Relaxed structures from a DFT study of Rh on Cu's site at the intrinsic stacking fault on (111) in Cu (Fm-3m)

They can include metastable forms and reference structures, such as a clean host or a free molecule. Learned potentials proposed many of the starting structures, and made any amorphous part.

A guest at one site (Cu131Rh), relaxed in r2SCAN:
132
Lattice="7.5852 -4.3793 0 0 8.7586 0 0 0 22.7193" pbc="T T T"
Cu 7.584 -2.919 2.055
Cu 3.791 -0.729 2.055
Cu 6.321 -0.729 2.057
Cu 2.529 1.46 2.055
Cu 5.058 1.46 2.057
Cu 7.584 1.459 2.057
Cu 1.264 3.648 2.055
Cu 3.793 3.65 2.057
Cu 6.322 3.65 2.055
Cu 2.529 5.838 2.057
Cu 5.056 5.839 2.057
Cu 1.264 8.028 2.055
Cu 6.32 -3.649 4.116
Cu 2.528 -1.461 4.116
Cu 5.054 -1.458 4.117
Cu 1.264 0.73 4.111
Cu 3.793 0.73 4.116
Cu 6.321 0.73 4.124
Cu -0.001 2.92 4.116
Cu 2.529 2.92 4.116
Cu 5.059 2.921 4.117
Cu 1.264 5.106 4.117
Cu 3.793 5.109 4.124
Cu 0 7.298 4.116
Cu 3.789 -2.188 6.185
Cu 6.316 -2.187 6.175
Cu 2.53 -0.001 6.171
Cu 5.053 0.002 6.185
Cu 1.264 2.191 6.171
Cu 3.798 2.193 6.175
Cu 6.325 2.192 6.185
Cu 0 4.375 6.185
Cu 2.529 4.375 6.185
Cu 5.06 4.382 6.185
Cu 7.584 4.379 6.171
Cu 1.264 6.563 6.175
Cu 5.05 -2.914 8.245
Cu 7.57 -2.911 8.216
Cu 6.313 -0.727 8.245
Cu 2.543 1.468 8.216
Cu 5.063 1.466 8.245
Cu 3.801 3.652 8.245
Cu 0.002 5.83 8.245
Cu 2.527 5.83 8.245
Cu 1.264 8.011 8.216
Cu 3.785 -0.726 8.251
Cu 1.264 3.641 8.251
Cu 6.328 3.654 8.251
Cu 5.044 -1.453 10.32
Cu 7.562 -1.44 10.319
Rh 1.264 0.73 10.309
Cu 3.821 0.74 10.319
Cu 6.321 0.73 10.32
Cu 2.552 2.939 10.319
Cu 5.069 2.927 10.32
Cu 7.58 2.89 10.319
Cu 1.264 5.095 10.32
Cu 3.793 5.109 10.32
Cu 6.292 5.12 10.319
Cu 2.534 7.269 10.319
Cu 5.052 -2.916 12.399
Cu 7.575 -2.913 12.42
Cu 3.788 -0.727 12.393
Cu 6.315 -0.727 12.399
Cu 2.539 1.466 12.42
Cu 5.062 1.463 12.399
Cu 1.264 3.645 12.393
Cu 3.798 3.652 12.399
Cu 6.325 3.652 12.393
Cu 0.001 5.833 12.399
Cu 2.528 5.833 12.399
Cu 1.264 8.017 12.42
Cu 5.054 -1.458 14.462
Cu 7.583 -1.457 14.47
Cu 1.264 0.73 14.468
Cu 3.797 0.731 14.47
Cu 6.321 0.73 14.466
Cu 2.531 2.923 14.47
Cu 5.059 2.921 14.462
Cu 7.584 2.916 14.47
Cu 1.264 5.106 14.462
Cu 3.793 5.109 14.466
Cu 6.317 5.11 14.47
Cu 2.53 7.295 14.47
Cu 3.795 -2.191 16.528
Cu 6.32 -2.189 16.53
Cu 0 0 16.528
Cu 2.529 0 16.528
Cu 5.059 -0.002 16.528
Cu 1.264 2.19 16.528
Cu 3.793 2.19 16.53
Cu 6.318 2.189 16.528
Cu 0.001 4.382 16.528
Cu 2.528 4.382 16.528
Cu 5.055 4.378 16.528
Cu 1.264 6.568 16.53
Cu 1.264 -0.73 18.59
Cu 3.793 -0.73 18.588
Cu 6.322 -0.729 18.591
Cu 0 1.46 18.59
Cu 2.529 1.46 18.59
Cu 5.057 1.458 18.591
Cu 7.584 1.461 18.591
Cu 1.264 3.649 18.588
Cu 6.321 3.649 18.588
Cu 3.791 3.65 18.591
Cu 2.53 5.84 18.591
Cu 5.057 5.838 18.591
Cu 5.057 -1.46 20.649
Cu 5.057 2.919 20.649
Cu 1.264 5.109 20.649
Cu 6.322 -3.65 20.653
Cu 2.528 -1.459 20.653
Cu 1.264 0.73 20.651
Cu 3.792 0.729 20.653
Cu 6.321 0.73 20.653
Cu 0.001 2.919 20.653
Cu 2.528 2.919 20.653
Cu 3.793 5.109 20.653
Cu 0 7.3 20.653
Cu 3.793 -2.19 22.713
Cu 6.32 -2.189 22.713
Cu 0 0 22.713
Cu 2.528 0 22.713
Cu 5.057 -0.001 22.713
Cu 1.264 2.189 22.713
Cu 3.793 2.19 22.713
Cu 6.32 2.19 22.713
Cu 0 4.38 22.713
Cu 2.528 4.38 22.713
Cu 5.056 4.379 22.713
Cu 1.264 6.568 22.713

A guest at one site (Cu131Rh), relaxed in r2SCAN:
132
Lattice="7.5852 -4.3793 0 0 8.7586 0 0 0 22.7193" pbc="T T T"
Cu 2.528 1.46 2.049
Cu 5.057 -2.92 2.058
Cu 1.264 -0.73 2.052
Cu 3.792 -0.73 2.052
Cu 6.319 -0.729 2.053
Cu 0 1.46 2.052
Cu 5.057 1.46 2.052
Cu 1.264 3.649 2.052
Cu 3.793 3.649 2.052
Cu 6.323 3.651 2.053
Cu 0 5.839 2.058
Cu 2.528 5.837 2.053
Cu 6.324 -3.647 4.119
Cu 5.053 -1.458 4.119
Cu 7.58 -1.457 4.111
Cu 1.263 0.729 4.109
Cu 3.794 0.729 4.109
Cu 6.318 0.732 4.119
Cu 2.528 2.921 4.109
Cu 5.062 2.922 4.111
Cu 1.264 5.105 4.119
Cu 3.793 5.105 4.119
Cu 0.004 7.3 4.119
Cu 2.528 7.293 4.111
Cu 6.315 -2.186 6.182
Cu 0.003 0.002 6.185
Cu 2.528 -0.018 6.155
Cu 5.054 0.002 6.185
Cu 7.579 0.003 6.182
Cu 1.248 2.199 6.155
Cu 3.808 2.199 6.155
Cu 6.327 2.193 6.182
Cu 2.528 4.376 6.185
Cu 5.063 4.383 6.182
Cu 1.264 6.562 6.182
Cu 3.793 6.562 6.182
Rh 2.528 1.46 8.244
Cu 5.057 -2.92 8.251
Cu 7.558 -2.918 8.251
Cu 3.805 -0.754 8.251
Cu 6.319 -0.729 8.252
Cu 5.084 1.461 8.251
Cu 1.25 3.672 8.251
Cu 3.807 3.672 8.251
Cu 6.323 3.65 8.252
Cu 0 5.839 8.251
Cu 2.528 5.837 8.252
Cu 1.252 8.005 8.251
Cu 2.528 -1.46 10.323
Cu 5.06 -1.463 10.325
Cu 1.252 0.723 10.345
Cu 3.804 0.723 10.345
Cu 6.325 0.728 10.325
Cu 0 2.92 10.323
Cu 2.528 2.933 10.345
Cu 5.057 2.92 10.323
Cu 7.582 2.917 10.325
Cu 1.263 5.114 10.325
Cu 3.793 5.114 10.325
Cu 6.317 5.108 10.325
Cu 5.057 -2.92 12.399
Cu 7.581 -2.92 12.403
Cu 3.794 -0.733 12.403
Cu 6.322 -0.73 12.395
Cu 2.528 1.46 12.4
Cu 5.06 1.46 12.403
Cu 6.32 3.649 12.395
Cu 1.262 3.653 12.403
Cu 3.794 3.653 12.403
Cu 0 5.839 12.399
Cu 2.528 5.84 12.395
Cu 1.262 8.026 12.403
Cu 2.528 -1.46 14.465
Cu 5.059 -1.461 14.466
Cu 1.265 0.73 14.464
Cu 3.792 0.73 14.464
Cu 6.323 0.728 14.466
Cu -0.001 2.92 14.465
Cu 2.528 2.919 14.464
Cu 5.057 2.92 14.465
Cu 7.582 2.918 14.466
Cu 1.265 5.112 14.466
Cu 3.792 5.112 14.466
Cu 6.319 5.107 14.466
Cu 3.794 -2.189 16.527
Cu 6.321 -2.191 16.527
Cu 0 0 16.524
Cu 2.528 -0.001 16.526
Cu 5.057 0 16.524
Cu 1.264 2.19 16.526
Cu 3.793 2.19 16.526
Cu 6.321 2.188 16.527
Cu 0.002 4.38 16.527
Cu 2.528 4.379 16.524
Cu 5.055 4.38 16.527
Cu 1.263 6.57 16.527
Cu 5.057 -2.92 18.589
Cu 1.264 -0.729 18.589
Cu 3.793 -0.729 18.589
Cu 6.321 -0.73 18.585
Cu 0.001 1.459 18.589
Cu 2.528 1.46 18.586
Cu 5.056 1.459 18.589
Cu 1.265 3.649 18.589
Cu 3.792 3.649 18.589
Cu 6.321 3.65 18.585
Cu 0 5.839 18.589
Cu 2.528 5.839 18.585
Cu 6.321 -3.65 20.649
Cu 5.058 -1.459 20.649
Cu 7.584 -1.459 20.649
Cu 1.265 0.73 20.649
Cu 3.792 0.73 20.649
Cu 6.321 0.729 20.649
Cu 2.528 2.919 20.649
Cu 5.058 2.92 20.649
Cu 1.265 5.11 20.649
Cu 3.792 5.11 20.649
Cu -0.001 7.299 20.649
Cu 2.528 7.298 20.649
Cu 3.793 -2.19 22.712
Cu 6.32 -2.19 22.712
Cu 0.001 0 22.71
Cu 2.528 -0.001 22.71
Cu 5.056 0 22.71
Cu 1.263 2.19 22.71
Cu 3.793 2.19 22.71
Cu 6.322 2.189 22.712
Cu 0 4.38 22.712
Cu 2.528 4.378 22.71
Cu 5.057 4.38 22.712
Cu 1.263 6.568 22.712

A guest at one site (Cu131Rh), relaxed in r2SCAN:
132
Lattice="7.5852 -4.3793 0 0 8.7586 0 0 0 22.7193" pbc="T T T"
Cu 5.052 -2.917 2.047
Cu 1.265 -0.73 2.046
Cu 0 1.461 2.046
Cu 2.533 1.462 2.047
Cu 6.32 3.649 2.046
Cu 0 5.834 2.047
Cu 3.79 -0.728 2.054
Cu 6.32 -0.733 2.054
Cu 5.06 1.461 2.054
Cu 1.265 3.646 2.054
Cu 3.795 3.652 2.054
Cu 2.525 5.84 2.054
Cu 6.306 -3.641 4.093
Cu 2.526 -1.458 4.119
Cu 5.051 -1.456 4.116
Cu 1.279 0.739 4.093
Cu 3.798 0.733 4.116
Cu 6.321 0.723 4.116
Cu 0 2.917 4.119
Cu 2.534 2.923 4.116
Cu 5.059 2.921 4.119
Cu 1.264 5.103 4.116
Cu 3.787 5.112 4.116
Cu 0 7.281 4.093
Cu 3.792 -2.19 6.187
Cu 6.307 -2.166 6.187
Rh 0 0 6.186
Cu 2.556 0 6.187
Cu 5.057 0 6.187
Cu 1.278 2.213 6.187
Cu 3.793 2.19 6.187
Cu 6.307 2.166 6.187
Cu 0 4.379 6.187
Cu 2.528 4.379 6.187
Cu 5.029 4.379 6.187
Cu 1.278 6.545 6.187
Cu 5.059 -2.921 8.255
Cu 1.279 -0.738 8.279
Cu 3.798 -0.733 8.257
Cu 6.321 -0.724 8.257
Cu 0 1.476 8.279
Cu 2.526 1.459 8.255
Cu 5.052 1.456 8.257
Cu 3.787 3.647 8.257
Cu 6.307 3.641 8.279
Cu 1.264 3.656 8.257
Cu 0 5.841 8.255
Cu 2.534 5.836 8.257
Cu 6.32 -3.649 10.331
Cu 2.532 -1.462 10.329
Cu 5.059 -1.461 10.324
Cu 1.265 0.73 10.331
Cu 3.79 0.728 10.324
Cu 6.321 0.733 10.324
Cu 0 2.924 10.329
Cu 2.526 2.918 10.324
Cu 5.053 2.917 10.329
Cu 1.264 5.112 10.324
Cu 3.795 5.107 10.324
Cu 0 7.298 10.331
Cu 5.056 -2.919 12.399
Cu 1.264 -0.73 12.398
Cu 3.795 -0.731 12.397
Cu 6.321 -0.727 12.397
Cu 0 1.459 12.398
Cu 2.53 1.46 12.399
Cu 5.055 1.459 12.397
Cu 3.79 3.648 12.397
Cu 6.321 3.65 12.398
Cu 1.264 3.652 12.397
Cu 0 5.838 12.399
Cu 2.531 5.838 12.397
Cu 6.32 -3.649 14.463
Cu 2.528 -1.46 14.461
Cu 5.058 -1.459 14.464
Cu 1.265 0.73 14.463
Cu 3.792 0.728 14.464
Cu 6.32 0.731 14.464
Cu 0 2.919 14.461
Cu 2.527 2.92 14.464
Cu 5.057 2.92 14.461
Cu 1.266 5.11 14.464
Cu 3.793 5.107 14.464
Cu 0 7.298 14.463
Cu 3.792 -2.19 16.521
Cu 6.322 -2.19 16.525
Cu 0 0 16.523
Cu 2.528 0 16.525
Cu 5.057 0 16.525
Cu 1.264 2.189 16.525
Cu 3.793 2.19 16.521
Cu 6.321 2.19 16.525
Cu 0 4.379 16.521
Cu 2.528 4.379 16.525
Cu 5.057 4.379 16.525
Cu 1.264 6.57 16.525
Cu 5.056 -2.919 18.585
Cu 1.264 -0.73 18.585
Cu 3.793 -0.731 18.585
Cu 6.322 -0.729 18.585
Cu 0 1.459 18.585
Cu 2.529 1.46 18.585
Cu 5.056 1.46 18.585
Cu 1.264 3.65 18.585
Cu 3.792 3.649 18.585
Cu 6.321 3.65 18.585
Cu 0 5.838 18.585
Cu 2.529 5.839 18.585
Cu 6.32 -3.649 20.646
Cu 2.528 -1.459 20.646
Cu 5.057 -1.459 20.647
Cu 1.265 0.73 20.646
Cu 3.793 0.729 20.647
Cu 6.32 0.73 20.647
Cu 0 2.919 20.646
Cu 2.528 2.92 20.647
Cu 5.058 2.92 20.646
Cu 1.265 5.109 20.647
Cu 3.792 5.109 20.647
Cu 0 7.298 20.646
Cu 3.791 -2.189 22.707
Cu 6.321 -2.19 22.707
Cu 0 0 22.704
Cu 2.529 0 22.707
Cu 5.057 0 22.713
Cu 1.265 2.19 22.707
Cu 3.794 2.191 22.707
Cu 6.321 2.189 22.707
Cu 0 4.377 22.707
Cu 2.528 4.379 22.713
Cu 5.057 4.38 22.707
Cu 1.264 6.569 22.707

A guest at one site (Cu131Rh), relaxed in r2SCAN:
132
Lattice="7.5852 -4.3793 0 0 8.7586 0 0 0 22.7193" pbc="T T T"
Cu 5.057 -2.92 2.059
Cu 7.558 -2.92 2.059
Cu 3.806 -0.754 2.059
Cu 6.321 -0.73 2.059
Rh 2.528 1.46 2.059
Cu 5.084 1.46 2.059
Cu 6.321 3.649 2.059
Cu 1.25 3.673 2.059
Cu 3.806 3.673 2.059
Cu 0 5.839 2.059
Cu 2.528 5.839 2.059
Cu 1.25 8.005 2.059
Cu 2.528 -1.457 4.126
Cu 5.063 -1.463 4.129
Cu 6.327 0.727 4.129
Cu 0.003 2.918 4.126
Cu 5.054 2.918 4.126
Cu 7.579 2.916 4.129
Cu 1.264 5.116 4.129
Cu 3.793 5.116 4.129
Cu 6.315 5.106 4.129
Cu 1.249 0.721 4.152
Cu 3.808 0.721 4.152
Cu 2.528 2.937 4.152
Cu 3.793 -2.186 6.192
Cu 6.324 -2.192 6.192
Cu 2.528 -0.001 6.2
Cu 5.061 -0.003 6.198
Cu 1.263 2.19 6.2
Cu 3.793 2.19 6.2
Cu 6.318 2.187 6.192
Cu 0.003 4.378 6.192
Cu 2.528 4.385 6.198
Cu 5.053 4.378 6.192
Cu 7.581 4.377 6.198
Cu 1.264 6.573 6.192
Cu 5.057 -2.92 8.251
Cu 1.264 -0.73 8.257
Cu 3.793 -0.73 8.257
Cu 6.323 -0.731 8.257
Cu 0 1.459 8.257
Cu 2.528 1.46 8.261
Cu 5.057 1.459 8.257
Cu 1.264 3.65 8.257
Cu 3.792 3.65 8.257
Cu 6.319 3.648 8.257
Cu 0 5.839 8.251
Cu 2.528 5.841 8.257
Cu 6.32 -3.649 10.321
Cu 2.528 -1.459 10.322
Cu 5.057 -1.461 10.321
Cu 1.263 0.729 10.323
Cu 3.793 0.729 10.323
Cu 6.322 0.73 10.321
Cu 0.001 2.919 10.322
Cu 2.528 2.92 10.323
Cu 5.056 2.919 10.322
Cu 1.263 5.11 10.321
Cu 3.793 5.11 10.321
Cu 0 7.298 10.321
Cu 5.057 -2.92 12.394
Cu 1.264 -0.73 12.394
Cu 3.792 -0.73 12.394
Cu 6.32 -0.729 12.39
Cu 0 1.46 12.394
Cu 2.528 1.46 12.393
Cu 5.057 1.46 12.394
Cu 1.264 3.649 12.394
Cu 3.793 3.649 12.394
Cu 6.322 3.65 12.39
Cu 0 5.839 12.394
Cu 2.528 5.838 12.39
Cu 5.058 -1.46 14.458
Cu 7.584 -1.459 14.458
Cu 1.265 0.73 14.458
Cu 3.792 0.73 14.458
Cu 6.321 0.729 14.458
Cu 2.528 2.919 14.458
Cu 5.058 2.92 14.458
Cu 7.584 2.92 14.458
Cu 1.265 5.11 14.458
Cu 3.792 5.11 14.458
Cu 6.321 5.108 14.458
Cu 2.528 7.298 14.458
Cu 3.793 -2.19 16.52
Cu 6.32 -2.19 16.52
Cu 0.001 0 16.518
Cu 2.528 -0.001 16.518
Cu 5.056 0 16.518
Cu 1.263 2.19 16.518
Cu 3.793 2.19 16.518
Cu 6.322 2.189 16.52
Cu 0 4.38 16.52
Cu 2.528 4.379 16.518
Cu 5.057 4.38 16.52
Cu 1.263 6.569 16.52
Cu 5.057 -2.92 18.586
Cu 1.264 -0.73 18.58
Cu 3.792 -0.73 18.58
Cu 6.319 -0.729 18.58
Cu 0 1.46 18.58
Cu 2.528 1.46 18.576
Cu 5.057 1.46 18.58
Cu 1.264 3.649 18.58
Cu 3.793 3.649 18.58
Cu 6.323 3.65 18.58
Cu 0 5.839 18.586
Cu 2.528 5.837 18.58
Cu 6.324 -3.647 20.646
Cu 5.053 -1.458 20.646
Cu 7.581 -1.457 20.639
Cu 1.263 0.729 20.637
Cu 3.793 0.729 20.637
Cu 6.318 0.732 20.646
Cu 2.528 2.92 20.637
Cu 5.061 2.922 20.639
Cu 1.264 5.106 20.646
Cu 3.793 5.106 20.646
Cu 0.003 7.3 20.646
Cu 2.528 7.294 20.639
Cu 6.315 -2.186 22.708
Cu 0.003 0.002 22.711
Cu 2.528 -0.017 22.685
Cu 5.054 0.002 22.711
Cu 7.579 0.003 22.708
Cu 1.249 2.198 22.685
Cu 3.808 2.198 22.685
Cu 6.327 2.193 22.708
Cu 2.528 4.376 22.711
Cu 5.063 4.383 22.708
Cu 1.264 6.562 22.708
Cu 3.793 6.562 22.708

A guest at one site (Cu131Rh), relaxed in r2SCAN:
132
Lattice="7.5852 -4.3793 0 0 8.7586 0 0 0 22.7193" pbc="T T T"
Cu 5.059 -2.921 2.063
Cu 1.279 -0.738 2.088
Cu 3.798 -0.733 2.066
Cu 6.321 -0.723 2.066
Cu 0 1.477 2.088
Cu 2.526 1.458 2.063
Cu 5.051 1.457 2.066
Cu 3.787 3.646 2.066
Cu 6.306 3.641 2.088
Cu 1.264 3.656 2.066
Cu 0 5.842 2.063
Cu 2.534 5.836 2.066
Cu 6.32 -3.649 4.136
Cu 2.533 -1.462 4.135
Cu 5.06 -1.461 4.128
Cu 1.265 0.73 4.136
Cu 3.79 0.728 4.128
Cu 6.321 0.733 4.128
Cu 0 2.925 4.135
Cu 2.525 2.918 4.128
Cu 5.052 2.917 4.135
Cu 1.265 5.113 4.128
Cu 3.795 5.107 4.128
Cu 0 7.298 4.136
Cu 3.794 -2.191 6.194
Cu 6.321 -2.189 6.194
Cu 0 0 6.197
Cu 2.529 0 6.194
Cu 5.057 0 6.188
Cu 1.264 2.19 6.194
Cu 3.791 2.189 6.194
Cu 6.321 2.19 6.194
Cu 0 4.381 6.194
Cu 2.528 4.379 6.188
Cu 5.057 4.379 6.194
Cu 1.265 6.569 6.194
Cu 5.058 -2.92 8.255
Cu 1.265 -0.73 8.255
Cu 3.793 -0.729 8.253
Cu 6.32 -0.729 8.253
Cu 0 1.461 8.255
Cu 2.528 1.459 8.255
Cu 5.057 1.459 8.253
Cu 1.265 3.65 8.253
Cu 3.792 3.65 8.253
Cu 6.32 3.649 8.255
Cu 0 5.84 8.255
Cu 2.528 5.838 8.253
Cu 6.321 -3.65 10.32
Cu 2.529 -1.46 10.319
Cu 5.056 -1.46 10.319
Cu 1.264 0.73 10.32
Cu 3.793 0.73 10.319
Cu 6.321 0.73 10.319
Cu 0 2.92 10.319
Cu 2.529 2.919 10.319
Cu 5.056 2.919 10.319
Cu 1.264 5.109 10.319
Cu 3.793 5.11 10.319
Cu 0 7.299 10.32
Cu 5.056 -2.919 12.391
Cu 1.264 -0.73 12.39
Cu 3.793 -0.73 12.39
Cu 6.321 -0.73 12.39
Cu 0 1.459 12.39
Cu 2.529 1.46 12.391
Cu 5.056 1.46 12.39
Cu 1.264 3.65 12.39
Cu 3.793 3.649 12.39
Cu 6.321 3.65 12.39
Cu 0 5.838 12.391
Cu 2.529 5.839 12.39
Cu 6.32 -3.649 14.454
Cu 2.528 -1.459 14.455
Cu 5.057 -1.459 14.456
Cu 1.265 0.73 14.454
Cu 3.793 0.729 14.456
Cu 6.32 0.729 14.456
Cu 0 2.919 14.455
Cu 2.528 2.92 14.456
Cu 5.058 2.92 14.455
Cu 1.265 5.109 14.456
Cu 3.792 5.109 14.456
Cu 0 7.298 14.454
Cu 3.791 -2.189 16.516
Cu 6.321 -2.19 16.516
Cu 0 0 16.512
Cu 2.529 0 16.516
Cu 5.057 0 16.521
Cu 1.265 2.19 16.516
Cu 3.794 2.191 16.516
Cu 6.321 2.189 16.516
Cu 0 4.377 16.516
Cu 2.528 4.379 16.521
Cu 5.057 4.38 16.516
Cu 1.264 6.569 16.516
Cu 5.052 -2.917 18.575
Cu 1.265 -0.73 18.573
Cu 3.79 -0.728 18.581
Cu 6.321 -0.733 18.581
Cu 0 1.461 18.573
Cu 2.533 1.462 18.575
Cu 5.06 1.461 18.581
Cu 1.265 3.646 18.581
Cu 6.32 3.649 18.573
Cu 3.795 3.652 18.581
Cu 0 5.834 18.575
Cu 2.525 5.84 18.581
Cu 6.306 -3.641 20.621
Cu 2.526 -1.458 20.647
Cu 5.051 -1.457 20.644
Cu 1.279 0.738 20.621
Cu 3.798 0.733 20.644
Cu 6.321 0.723 20.644
Cu 0 2.917 20.647
Cu 2.534 2.923 20.644
Cu 5.059 2.921 20.647
Cu 1.264 5.103 20.644
Cu 3.787 5.112 20.644
Cu 0 7.282 20.621
Cu 3.793 -2.19 22.714
Cu 6.307 -2.166 22.714
Rh 0 0 22.714
Cu 2.556 0 22.714
Cu 5.057 0 22.714
Cu 1.278 2.213 22.714
Cu 3.793 2.19 22.714
Cu 6.307 2.166 22.714
Cu 0 4.379 22.714
Cu 2.528 4.379 22.714
Cu 5.03 4.379 22.714
Cu 1.278 6.545 22.714
